Relaxed structures: MnPt8

Shear strain was applied to MnPt8 between [100] and [001]. The strain is the decrease of the right angle between them, in hundredths of a radian. Indices refer to the conventional cell of the ordered crystal (I4/mmm). On the cubic axes of the simpler crystal in which Mn and Pt aren't told apart, [001] is of the type <100> and [100] is of the type <110>. Only the atoms relaxed in the strained cells.

MnPt8 (I4/mmm), spin-polarized, relaxed in r2SCAN+rVV10:
{"group": "I4/mmm", "cell": {"a": 8.3, "c": 3.908}, "sites": [["Mn", "2a", 0, 0, 0], ["Pt", "8h", 0.1634, 0.1634, 0.5], ["Pt", "8i", 0, 0.3298, 0]]}

MnPt8 (I4/mmm), spin-polarized, relaxed in HISS (doubtful):
{"group": "I4/mmm", "cell": {"a": 8.32, "c": 3.921}, "sites": [["Mn", "2a", 0, 0, 0], ["Pt", "8h", 0.1642, 0.1642, 0.5], ["Pt", "8i", 0, 0.3312, 0]]}

MnPt8 (I4/mmm), spin-polarized, relaxed in HSE06 (doubtful):
{"group": "I4/mmm", "cell": {"a": 8.349, "c": 3.905}, "sites": [["Mn", "2a", 0, 0, 0], ["Pt", "8h", 0.1639, 0.1639, 0.5], ["Pt", "8i", 0, 0.3307, 0]]}

MnPt8 (I4/mmm), +2.25% shear strain between [100] and [001], spin-polarized, relaxed in r2SCAN:
{"group": "C2/m", "cell": {"a": 9.131, "b": 8.333, "c": 3.923, "beta": 114.15}, "sites": [["Mn", "2a", 0, 0, 0], ["Pt", "4g", 0, 0.3298, 0], ["Pt", "4i", 0.1702, 0.5, 0.6718], ["Pt", "8j", 0.1634, 0.1634, 0.6633]]}

MnPt8 (I4/mmm), +2.25% shear strain between [100] and [001], spin-polarized, relaxed in PBEsol:
{"group": "C2/m", "cell": {"a": 9.06, "b": 8.268, "c": 3.893, "beta": 114.15}, "sites": [["Mn", "2a", 0, 0, 0], ["Pt", "4g", 0, 0.3296, 0], ["Pt", "4i", 0.1705, 0.5, 0.672], ["Pt", "8j", 0.1631, 0.1631, 0.6632]]}

MnPt8 (I4/mmm), +2.25% shear strain between [100] and [001], spin-polarized, relaxed in r2SCAN+rVV10:
{"group": "C2/m", "cell": {"a": 9.095, "b": 8.301, "c": 3.908, "beta": 114.15}, "sites": [["Mn", "2a", 0, 0, 0], ["Pt", "4g", 0, 0.3299, 0], ["Pt", "4i", 0.1702, 0.5, 0.6717], ["Pt", "8j", 0.1634, 0.1634, 0.6634]]}

MnPt8 (I4/mmm), +2.25% shear strain between [100] and [001], spin-polarized, relaxed in HISS (doubtful):
{"group": "C2/m", "cell": {"a": 9.119, "b": 8.321, "c": 3.92, "beta": 114.16}, "sites": [["Mn", "2a", 0, 0, 0], ["Pt", "4g", 0, 0.3312, 0], ["Pt", "4i", 0.1689, 0.5, 0.67], ["Pt", "8j", 0.1642, 0.1642, 0.6642]]}

MnPt8 (I4/mmm), +2.25% shear strain between [100] and [001], spin-polarized, relaxed in HSE06 (doubtful):
{"group": "C2/m", "cell": {"a": 9.138, "b": 8.35, "c": 3.905, "beta": 114.0}, "sites": [["Mn", "2a", 0, 0, 0], ["Pt", "4g", 0, 0.3308, 0], ["Pt", "4i", 0.1693, 0.5, 0.6705], ["Pt", "8j", 0.1639, 0.1639, 0.6639]]}

MnPt8 (I4/mmm), +4.5% shear strain between [100] and [001], spin-polarized, relaxed in r2SCAN:
{"group": "C2/m", "cell": {"a": 9.052, "b": 8.333, "c": 3.924, "beta": 113.08}, "sites": [["Mn", "2a", 0, 0, 0], ["Pt", "4g", 0, 0.3299, 0], ["Pt", "4i", 0.1703, 0.5, 0.6734], ["Pt", "8j", 0.1634, 0.1634, 0.6633]]}

MnPt8 (I4/mmm), +4.5% shear strain between [100] and [001], spin-polarized, relaxed in PBEsol:
{"group": "C2/m", "cell": {"a": 8.981, "b": 8.268, "c": 3.894, "beta": 113.09}, "sites": [["Mn", "2a", 0, 0, 0], ["Pt", "4g", 0, 0.3296, 0], ["Pt", "4i", 0.1705, 0.5, 0.6735], ["Pt", "8j", 0.1631, 0.163, 0.6633]]}

MnPt8 (I4/mmm), +4.5% shear strain between [100] and [001], spin-polarized, relaxed in r2SCAN+rVV10:
{"group": "C2/m", "cell": {"a": 9.016, "b": 8.301, "c": 3.908, "beta": 113.08}, "sites": [["Mn", "2a", 0, 0, 0], ["Pt", "4g", 0, 0.3299, 0], ["Pt", "4i", 0.1702, 0.5, 0.6732], ["Pt", "8j", 0.1634, 0.1634, 0.6633]]}

MnPt8 (I4/mmm), +4.5% shear strain between [100] and [001], spin-polarized, relaxed in HISS (doubtful):
{"group": "C2/m", "cell": {"a": 9.04, "b": 8.321, "c": 3.921, "beta": 113.1}, "sites": [["Mn", "2a", 0, 0, 0], ["Pt", "4g", 0, 0.3312, 0], ["Pt", "4i", 0.169, 0.5, 0.6712], ["Pt", "8j", 0.1641, 0.1642, 0.6642]]}

MnPt8 (I4/mmm), +4.5% shear strain between [100] and [001], spin-polarized, relaxed in HSE06 (doubtful):
{"group": "C2/m", "cell": {"a": 9.059, "b": 8.35, "c": 3.905, "beta": 112.93}, "sites": [["Mn", "2a", 0, 0, 0], ["Pt", "4g", 0, 0.3308, 0], ["Pt", "4i", 0.1694, 0.5, 0.6718], ["Pt", "8j", 0.1639, 0.1638, 0.6639]]}

MnPt8 (I4/mmm), +6.75% shear strain between [100] and [001], spin-polarized, relaxed in r2SCAN:
{"group": "C2/m", "cell": {"a": 8.973, "b": 8.333, "c": 3.925, "beta": 112.01}, "sites": [["Mn", "2a", 0, 0, 0], ["Pt", "4g", 0, 0.33, 0], ["Pt", "4i", 0.1704, 0.5, 0.6749], ["Pt", "8j", 0.1634, 0.1633, 0.6633]]}

MnPt8 (I4/mmm), +6.75% shear strain between [100] and [001], spin-polarized, relaxed in PBEsol:
{"group": "C2/m", "cell": {"a": 8.903, "b": 8.268, "c": 3.895, "beta": 112.01}, "sites": [["Mn", "2a", 0, 0, 0], ["Pt", "4g", 0, 0.3297, 0], ["Pt", "4i", 0.1706, 0.5, 0.6749], ["Pt", "8j", 0.1631, 0.163, 0.6635]]}

MnPt8 (I4/mmm), +6.75% shear strain between [100] and [001], spin-polarized, relaxed in r2SCAN+rVV10:
{"group": "C2/m", "cell": {"a": 8.938, "b": 8.301, "c": 3.91, "beta": 112.01}, "sites": [["Mn", "2a", 0, 0, 0], ["Pt", "4g", 0, 0.33, 0], ["Pt", "4i", 0.1703, 0.5, 0.6747], ["Pt", "8j", 0.1634, 0.1633, 0.6634]]}

MnPt8 (I4/mmm), +6.75% shear strain between [100] and [001], spin-polarized, relaxed in HISS (doubtful):
{"group": "C2/m", "cell": {"a": 8.961, "b": 8.321, "c": 3.922, "beta": 112.02}, "sites": [["Mn", "2a", 0, 0, 0], ["Pt", "4g", 0, 0.3313, 0], ["Pt", "4i", 0.1692, 0.5, 0.6726], ["Pt", "8j", 0.164, 0.1641, 0.6642]]}

MnPt8 (I4/mmm), +6.75% shear strain between [100] and [001], spin-polarized, relaxed in HSE06 (doubtful):
{"group": "C2/m", "cell": {"a": 8.981, "b": 8.35, "c": 3.907, "beta": 111.86}, "sites": [["Mn", "2a", 0, 0, 0], ["Pt", "4g", 0, 0.3309, 0], ["Pt", "4i", 0.1695, 0.5, 0.6731], ["Pt", "8j", 0.1638, 0.1638, 0.6638]]}
